Relaxed structures: P4/nmm ThOS(001) on Pm-3m SrTiO3(100)

1 cell of ThOS(001) on 1 of SrTiO3(100), with [010] along [010]; the film is strained by −1.6% and −1.6% in the plane and +1.7% along its normal. The learned potential PET-MAD placed the film on the substrate, for up to three pairs of terminations. DFT then relaxed up to 6 Å on each side of the interface, with the rest of the substrate held and the rest of the film rigid, and the same atoms of each slab alone.

The interface (23 O, 8 S, 5 Sr, 8 Th and 5 Ti atoms), relaxed in r2SCAN+rVV10:
49
Lattice="3.902 0 0 0 3.902 0 0 0 60.48" pbc="T T F"
O 1.948 1.948 7.465
Sr 0.004 0.002 7.674
O 3.901 1.949 9.412
Ti 1.952 1.952 9.366
O 1.95 3.9 9.411
Sr 0.002 0.001 11.419
O 1.95 1.949 11.377
O 1.951 0 13.312
O 0 1.951 13.312
Ti 1.951 1.951 13.312
Sr 0 0 15.263
O 1.951 1.951 15.263
O 1.951 0 17.214
O 0 1.951 17.214
Ti 1.951 1.951 17.214
Sr 0 0 19.165
O 1.951 1.951 19.165
O 1.958 0.008 21.105
Ti 1.934 1.93 21.096
O 0.008 1.959 21.105
O 1.97 1.97 23.056
Sr 3.873 3.873 23.133
Ti 1.883 1.883 24.925
O 1.972 0.034 24.982
O 0.034 1.972 24.981
S 2.014 2.013 27.556
Th 0.064 0.062 28.615
O 2.015 0.061 29.997
O 0.063 2.012 29.997
Th 2.015 2.012 31.369
S 0.064 0.061 32.478
S 2.015 2.013 34.373
Th 0.064 0.062 35.482
O 2.015 0.062 36.862
O 0.064 2.013 36.858
Th 2.015 2.013 38.239
S 0.064 0.061 39.348
S 2.015 2.013 41.242
Th 0.064 0.062 42.351
O 2.015 0.062 43.731
O 0.064 2.013 43.728
Th 2.015 2.013 45.108
S 0.064 0.061 46.217
S 2.015 2.013 48.111
Th 0.065 0.063 49.216
O 2.018 0.062 50.584
O 0.068 2.014 50.582
Th 2.014 2.011 51.944
S 0.062 0.063 53.096

The strained slab of P4/nmm ThOS(001) alone (8 O, 8 S and 8 Th atoms), relaxed in r2SCAN+rVV10:
24
Lattice="3.902 0 0 0 3.902 0 0 0 40.32" pbc="T T F"
S 2.019 2.014 7.303
Th 0.068 0.061 8.482
O 2.02 0.063 9.86
O 0.069 2.014 9.859
Th 2.019 2.014 11.231
S 0.069 0.063 12.344
S 2.02 2.014 14.238
Th 0.069 0.063 15.347
O 2.019 0.064 16.727
O 0.069 2.014 16.723
Th 2.019 2.014 18.104
S 0.069 0.063 19.213
S 2.02 2.014 21.107
Th 0.069 0.063 22.217
O 2.019 0.064 23.596
O 0.069 2.014 23.593
Th 2.019 2.014 24.974
S 0.069 0.063 26.082
S 2.02 2.014 27.977
Th 0.069 0.064 29.081
O 2.023 0.064 30.45
O 0.072 2.015 30.448
Th 2.019 2.013 31.809
S 0.066 0.065 32.961

The interface (23 O, 8 S, 5 Sr, 8 Th and 5 Ti atoms), relaxed in r2SCAN+rVV10:
49
Lattice="3.902 0 0 0 3.902 0 0 0 60.48" pbc="T T F"
O 1.989 0.034 7.335
O 0.046 1.979 7.341
Ti 1.89 1.905 7.429
Sr 3.867 3.886 9.169
O 1.97 1.957 9.269
O 1.979 0.001 11.22
Ti 1.908 1.948 11.237
O 0.022 1.952 11.219
Sr 0 0 13.159
O 1.951 1.951 13.159
O 1.951 0 15.11
O 0 1.951 15.11
Ti 1.951 1.951 15.11
Sr 0 0 17.061
O 1.951 1.951 17.061
O 1.951 0 19.012
O 0 1.951 19.012
Ti 1.951 1.951 19.012
Sr 0.001 0.002 20.919
O 1.954 1.955 20.95
O 1.954 0.007 22.902
O 0.004 1.957 22.902
Ti 1.956 1.957 22.961
Sr 0.005 0.008 24.634
O 1.959 1.962 24.878
S 0.044 0.058 27.569
Th 1.996 2.01 28.659
O 1.997 0.06 30.034
O 0.046 2.01 30.034
Th 0.046 0.06 31.413
S 1.998 2.011 32.516
S 0.046 0.061 34.411
Th 1.998 2.012 35.52
O 1.998 0.061 36.896
O 0.046 2.012 36.899
Th 0.046 0.061 38.277
S 1.998 2.011 39.386
S 0.046 0.061 41.28
Th 1.998 2.012 42.389
O 1.998 0.061 43.766
O 0.046 2.012 43.769
Th 0.046 0.061 45.146
S 1.998 2.011 46.255
S 0.046 0.061 48.149
Th 1.998 2.013 49.254
O 2.001 0.062 50.62
O 0.05 2.012 50.622
Th 0.046 0.059 51.982
S 1.995 2.013 53.134
